Relaxed surfaces of Fe2GeCo3 (Immm)

Miller indices refer to the conventional cell with roughly a = 4.0 Å, b = 5.7 Å, c = 12.1 Å. A slab's termination, or an adsorbate's site, needn't be the most stable one. Unless it was free, the lattice is the bulk crystal's, which may come from another functional.

A (001) slab (12 Co, 8 Fe and 4 Ge atoms, net moment 40.7 μB), relaxed in RPBE:
24
Lattice="4.0896 0 0 0 5.7639 0 0 0 24.3928" pbc="T T F"
Ge 0 0 6.912
Fe 0 2.882 7.112
Co 2.045 1.424 7.219
Co 2.045 4.34 7.219
Co 0 1.46 9.132
Fe 2.045 2.882 9.099
Co 0 4.304 9.132
Fe 2.045 0 9.153
Fe 0 2.882 11.139
Ge 0 0 11.163
Co 2.045 1.46 11.18
Co 2.045 4.304 11.18
Co 0 1.422 13.213
Ge 2.045 2.882 13.23
Co 0 4.342 13.213
Fe 2.045 0 13.254
Fe 0 2.882 15.239
Fe 0 0 15.294
Co 2.045 1.422 15.261
Co 2.045 4.342 15.261
Co 0 1.458 17.174
Co 0 4.306 17.174
Fe 2.045 0 17.281
Ge 2.045 2.882 17.48

A (001) slab with O added as an adsorbate (24 Co, 16 Fe, 8 Ge and 1 O atoms, net moment 82.3 μB), relaxed in RPBE with the first 24 atoms held:
49
Lattice="4.0896 5.7639 0 -4.0896 5.7639 0 0 0 24.3928" pbc="T T F"
Ge 0 0 5.662
Ge 0 5.764 5.662
Fe 0 2.882 5.862
Fe 0 8.646 5.862
Co -2.045 4.34 5.969
Co 2.045 4.34 5.969
Co -2.045 7.187 5.969
Co 2.045 7.187 5.969
Fe -2.045 2.882 7.849
Fe 2.045 2.882 7.849
Co 0 1.46 7.882
Co 0 4.304 7.882
Fe -2.045 5.764 7.903
Fe 2.045 5.764 7.903
Co 0 7.224 7.882
Co 0 10.068 7.882
Ge 0 0 9.913
Fe 0 2.882 9.889
Co -2.045 4.304 9.93
Co 2.045 4.304 9.93
Ge 0 5.764 9.913
Co -2.045 7.224 9.93
Co 2.045 7.224 9.93
Fe 0 8.646 9.889
Co 0.004 1.423 11.974
Ge -2.038 2.885 11.983
Co 0.008 4.34 11.965
Fe -2.04 5.764 12.013
Fe 2.056 5.764 12.002
Co 0.008 7.188 11.965
Ge -2.038 8.643 11.983
Co 0.004 10.105 11.974
Fe 0.013 2.878 13.99
Co -2.022 4.345 14.029
Co 2.044 4.348 14.019
Fe 0.01 5.764 14.016
Co -2.022 7.183 14.029
Co 2.044 7.18 14.019
Fe 0.013 8.65 13.99
Fe -4.066 5.764 14.059
Co 0.003 1.467 15.931
Co 0.003 10.061 15.931
Co 0.008 4.289 15.966
Co 0.008 7.239 15.966
Fe -2.065 5.764 16.135
Fe 2.087 5.764 16.075
Ge 2.036 2.917 16.188
Ge 2.036 8.611 16.188
O -0.393 5.764 17.126

A (001) slab with O added as an adsorbate (24 Co, 16 Fe, 8 Ge and 1 O atoms, net moment 82.1 μB), relaxed in RPBE with the first 24 atoms held:
49
Lattice="4.0896 5.7639 0 -4.0896 5.7639 0 0 0 24.3928" pbc="T T F"
Ge 0 0 5.662
Ge 0 5.764 5.662
Fe 0 2.882 5.862
Fe 0 8.646 5.862
Co -2.045 4.34 5.969
Co 2.045 4.34 5.969
Co -2.045 7.187 5.969
Co 2.045 7.187 5.969
Fe -2.045 2.882 7.849
Fe 2.045 2.882 7.849
Co 0 1.46 7.882
Co 0 4.304 7.882
Fe -2.045 5.764 7.903
Fe 2.045 5.764 7.903
Co 0 7.224 7.882
Co 0 10.068 7.882
Ge 0 0 9.913
Fe 0 2.882 9.889
Co -2.045 4.304 9.93
Co 2.045 4.304 9.93
Ge 0 5.764 9.913
Co -2.045 7.224 9.93
Co 2.045 7.224 9.93
Fe 0 8.646 9.889
Co 0 1.42 11.961
Ge -2.045 2.882 11.984
Ge 2.045 2.882 11.984
Co 0 4.339 11.969
Fe -2.047 5.764 12.01
Fe 2.047 5.764 12.01
Co 0 7.189 11.969
Co 0 10.108 11.961
Fe 0 2.854 13.979
Co -2.028 4.351 14.028
Co 2.028 4.351 14.028
Fe 0 5.764 14.019
Co -2.028 7.177 14.028
Co 2.028 7.177 14.028
Fe 0 8.674 13.979
Fe 0 0 14.055
Co 0 1.415 15.936
Co 0 10.113 15.936
Co 0 4.155 15.953
Co 0 7.373 15.953
Fe -1.974 5.764 16.124
Fe 1.974 5.764 16.124
Ge -2.045 2.882 16.191
Ge 2.045 2.882 16.191
O 0 5.764 16.971

A (001) slab (24 Co, 16 Fe and 8 Ge atoms, net moment 81.7 μB), relaxed in RPBE with the first 24 atoms held:
48
Lattice="4.0896 5.7639 0 -4.0896 5.7639 0 0 0 24.3928" pbc="T T F"
Ge 0 0 5.662
Ge 0 5.764 5.662
Fe 0 2.882 5.862
Fe 0 8.646 5.862
Co -2.045 4.34 5.969
Co 2.045 4.34 5.969
Co -2.045 7.187 5.969
Co 2.045 7.187 5.969
Fe -2.045 2.882 7.849
Fe 2.045 2.882 7.849
Co 0 1.46 7.882
Co 0 4.304 7.882
Fe -2.045 5.764 7.903
Fe 2.045 5.764 7.903
Co 0 7.224 7.882
Co 0 10.068 7.882
Ge 0 0 9.913
Fe 0 2.882 9.889
Co -2.045 4.304 9.93
Co 2.045 4.304 9.93
Ge 0 5.764 9.913
Co -2.045 7.224 9.93
Co 2.045 7.224 9.93
Fe 0 8.646 9.889
Co 0 1.423 11.966
Ge -2.045 2.882 11.98
Ge 2.045 2.882 11.98
Co 0 4.341 11.966
Fe -2.045 5.764 12.005
Fe 2.045 5.764 12.005
Co 0 7.187 11.966
Co 0 10.105 11.966
Fe 0 0 14.046
Fe 0 2.882 13.994
Co -2.045 4.343 14.014
Co 2.045 4.343 14.014
Fe 0 5.764 14.046
Co -2.045 7.185 14.014
Co 2.045 7.185 14.014
Fe 0 8.646 13.994
Co 0 1.457 15.928
Co 0 4.306 15.929
Co 0 7.221 15.929
Co 0 10.07 15.928
Fe -2.045 5.764 16.035
Fe 2.045 5.764 16.035
Ge -2.045 2.882 16.227
Ge 2.045 2.882 16.227
